Relaxed structures from a DFT study of Fe in place of Ti paired with a vacancy of O at the head-to-tail 90° domain wall on (101) in tetragonal PbTiO3

They can include metastable forms and reference structures, such as a clean host or a free molecule. Learned potentials proposed many of the starting structures, and made any amorphous part.

The defect with the wall at one place (FeO155Pb52Ti51, charge +1, net moment 5 μB), relaxed in r2SCAN+rVV10:
259
Lattice="5.7218 7.7498 0 -5.7218 7.7498 0 3.1135 -0.0001 37.0891" pbc="T T T"
O 1.333 1.938 0.408
O 1.333 5.813 0.408
O 1.333 9.688 0.408
O 1.333 13.563 0.408
O -1.518 5.813 0.465
O 4.204 5.813 0.465
O -1.518 9.688 0.466
O 4.204 9.688 0.466
O -0.068 3.876 1.833
O -0.068 7.75 1.833
O 5.654 7.75 1.833
O -0.068 11.625 1.833
Ti -0.258 1.938 2.089
Ti -0.258 5.813 2.089
Ti -0.258 9.688 2.089
Ti -0.258 13.563 2.089
Pb 2.505 3.876 2.216
Pb -3.216 7.751 2.216
Pb 2.505 7.75 2.216
Pb 2.506 11.626 2.216
O 1.282 1.938 3.269
O -1.579 5.813 3.282
O 1.281 5.813 3.269
O 4.144 5.813 3.283
O -1.578 9.688 3.283
O 1.282 9.688 3.269
O 4.144 9.688 3.283
O 1.281 13.563 3.269
O 2.601 3.876 4.686
O -3.121 7.751 4.686
O 2.6 7.75 4.686
O 2.601 11.625 4.686
Ti -3.374 5.813 4.948
Ti 2.347 5.813 4.948
Ti -3.374 9.688 4.948
Ti 2.348 9.688 4.948
Pb -0.63 3.875 5.053
Pb -0.63 7.751 5.053
Pb 5.091 7.75 5.053
Pb -0.63 11.626 5.053
O 1.043 1.937 6.133
O -1.81 5.813 6.124
O 1.042 5.813 6.133
O 3.91 5.813 6.125
O -1.812 9.688 6.125
O 1.043 9.689 6.133
O 3.91 9.688 6.125
O 1.044 13.563 6.134
O -0.501 3.875 7.551
O 5.22 7.75 7.551
O -0.501 7.751 7.551
O -0.502 11.626 7.551
Ti -0.765 1.938 7.8
Ti -0.764 5.813 7.798
Ti -0.765 9.689 7.8
Ti -0.767 13.563 7.8
Pb 1.977 3.875 7.915
Pb -3.746 7.75 7.912
Pb 1.977 7.751 7.915
Pb 1.976 11.625 7.912
O 0.807 1.938 8.981
O -2.065 5.813 8.988
O 0.807 5.813 8.981
O 3.656 5.813 8.992
O -2.065 9.687 8.992
O 0.807 9.688 8.981
O 3.657 9.689 8.992
O 0.805 13.563 8.983
O 2.113 3.875 10.409
O -3.608 7.75 10.408
O 2.113 7.752 10.409
O 2.114 11.626 10.408
Ti 1.848 1.936 10.655
Pb -1.133 3.873 10.749
Ti 1.851 5.813 10.655
Pb -1.133 7.753 10.749
Ti 1.848 9.69 10.655
Ti 1.846 13.563 10.654
Pb 4.589 7.746 10.763
Pb -1.133 11.629 10.763
O 0.547 1.939 11.848
O -2.293 5.813 11.825
O 0.551 5.813 11.848
O 3.428 5.813 11.834
O -2.297 9.69 11.835
O 0.547 9.687 11.848
O 3.425 9.686 11.835
O 0.555 13.563 11.856
O -0.986 3.875 13.256
O -0.986 7.751 13.256
O 4.734 7.75 13.269
O -0.988 11.626 13.269
Ti -1.251 5.813 13.485
Ti 4.476 5.813 13.514
Ti -1.238 9.684 13.496
Ti 4.484 9.692 13.496
Pb 1.493 3.863 13.592
Pb -4.232 7.734 13.629
Pb 1.493 7.763 13.592
Pb 1.49 11.642 13.629
O 0.327 1.939 14.687
O -2.553 5.813 14.676
O 0.321 5.813 14.69
O 3.162 5.813 14.694
O -2.541 9.702 14.703
O 0.327 9.687 14.687
O 3.181 9.674 14.703
O 0.312 13.563 14.716
O 1.656 3.882 16.087
O 1.656 7.744 16.087
O -4.087 7.757 16.112
O 1.635 11.619 16.112
Ti 1.4 5.813 16.314
Ti 1.439 1.941 16.359
Pb 4.172 3.805 16.383
Pb -1.54 7.737 16.439
Pb 4.172 7.822 16.383
Ti 1.439 9.685 16.359
Pb 4.182 11.639 16.439
Ti 1.421 13.563 16.405
O -2.74 5.813 17.491
O 2.978 5.813 17.48
O -2.757 9.698 17.507
O 2.964 9.677 17.507
O 0.091 1.959 17.561
O 0.093 5.813 17.551
O 0.09 9.667 17.561
O 0.152 13.563 17.666
Fe 4.257 5.813 18.881
O -1.404 7.744 18.917
O 4.318 11.632 18.917
O 4.401 3.865 18.975
O 4.401 7.761 18.975
Ti -1.212 5.813 19.175
Ti 4.554 9.644 19.178
Ti -1.167 9.732 19.178
Pb 1.737 3.858 19.348
Pb -3.874 7.808 19.261
Pb 1.738 7.768 19.348
Pb 1.848 11.569 19.261
O 2.986 1.918 20.348
O 2.986 9.708 20.348
O 0.115 5.813 20.366
O 2.996 5.813 20.38
O 0.152 9.648 20.377
O 5.874 9.728 20.377
O 2.938 13.563 20.353
O 7.369 7.707 21.738
O 1.647 11.669 21.738
O 1.687 3.861 21.79
O 1.687 7.765 21.79
Ti 1.92 1.912 22.035
Ti 1.965 5.813 22.038
Ti 1.92 9.714 22.035
Ti 2.008 13.563 22.112
Pb -0.778 3.874 22.163
Pb -0.778 7.752 22.163
Pb 4.873 7.795 22.195
Pb -0.848 11.581 22.195
O 6.087 5.813 23.142
O 3.241 1.925 23.198
O 0.388 5.813 23.218
O 3.257 5.813 23.234
O 0.364 9.713 23.203
O 3.241 9.701 23.198
O 6.085 9.663 23.203
O 3.297 13.563 23.281
O 4.791 3.875 24.605
O 4.791 7.751 24.605
O -0.897 7.759 24.651
O 4.825 11.617 24.651
Ti -0.656 5.813 24.909
Ti 5.04 5.813 24.881
Ti -0.67 9.68 24.924
Ti 5.052 9.696 24.924
Pb 2.297 3.882 25.041
Pb 2.297 7.744 25.041
Pb -3.415 7.757 25.068
Pb 2.307 11.619 25.068
O 6.365 5.813 26.039
O 3.497 1.944 26.079
O 0.659 5.813 26.084
O 3.502 5.813 26.072
O 0.651 9.703 26.084
O 3.497 9.682 26.079
O 6.373 9.673 26.084
O 3.506 13.563 26.091
O 2.197 3.875 27.503
O 7.924 7.749 27.505
O 2.197 7.751 27.503
O 2.202 11.626 27.505
Ti 2.447 1.942 27.786
Ti 2.448 5.813 27.776
Ti 2.447 9.684 27.786
Ti 2.461 13.563 27.785
Pb -0.298 3.879 27.909
Pb -0.298 7.747 27.909
Pb 5.422 7.746 27.907
Pb -0.299 11.63 27.907
O 0.888 5.813 28.943
O 3.76 5.813 28.947
O 6.608 5.813 28.936
O 0.888 9.689 28.944
O 6.61 9.687 28.944
O 3.762 1.941 28.954
O 3.761 9.685 28.954
O 3.766 13.563 28.961
O 5.312 3.877 30.367
O 5.312 7.749 30.367
O -0.409 7.751 30.371
O 5.313 11.625 30.371
Ti -0.161 5.813 30.646
Ti 5.562 5.813 30.643
Ti -0.161 9.688 30.645
Ti 5.561 9.687 30.645
Pb 2.817 3.877 30.767
Pb 2.817 7.749 30.767
Pb -2.905 7.752 30.77
Pb 2.817 11.624 30.77
O 4 1.939 31.811
O 1.155 5.813 31.816
O 4.001 5.813 31.809
O 6.877 5.813 31.813
O 1.154 9.689 31.816
O 4 9.687 31.811
O 6.875 9.687 31.816
O 4.001 13.563 31.813
O 2.697 3.876 33.236
O 2.697 7.75 33.236
O 8.42 7.75 33.236
O 2.698 11.625 33.236
Ti 2.937 1.939 33.507
Ti 2.937 5.813 33.507
Ti 2.937 9.687 33.507
Ti 2.938 13.563 33.508
Pb 0.201 3.875 33.619
Pb 0.201 7.75 33.619
Pb 5.923 7.751 33.619
Pb 0.201 11.625 33.619
O 4.255 1.939 34.686
O 1.378 5.813 34.669
O 4.255 5.813 34.685
O 7.1 5.813 34.669
O 1.378 9.688 34.669
O 4.255 9.687 34.686
O 7.1 9.688 34.669
O 4.255 13.563 34.687
O 5.779 3.876 36.08
O 0.057 7.75 36.081
O 5.779 7.75 36.08
O 5.779 11.625 36.081
Pb 3.212 3.876 36.446
Ti 0.234 5.813 36.362
Ti 5.956 5.813 36.362
Pb -2.51 7.751 36.447
Pb 3.212 7.75 36.446
Ti 0.234 9.688 36.362
Ti 5.956 9.688 36.362
Pb 3.212 11.625 36.447
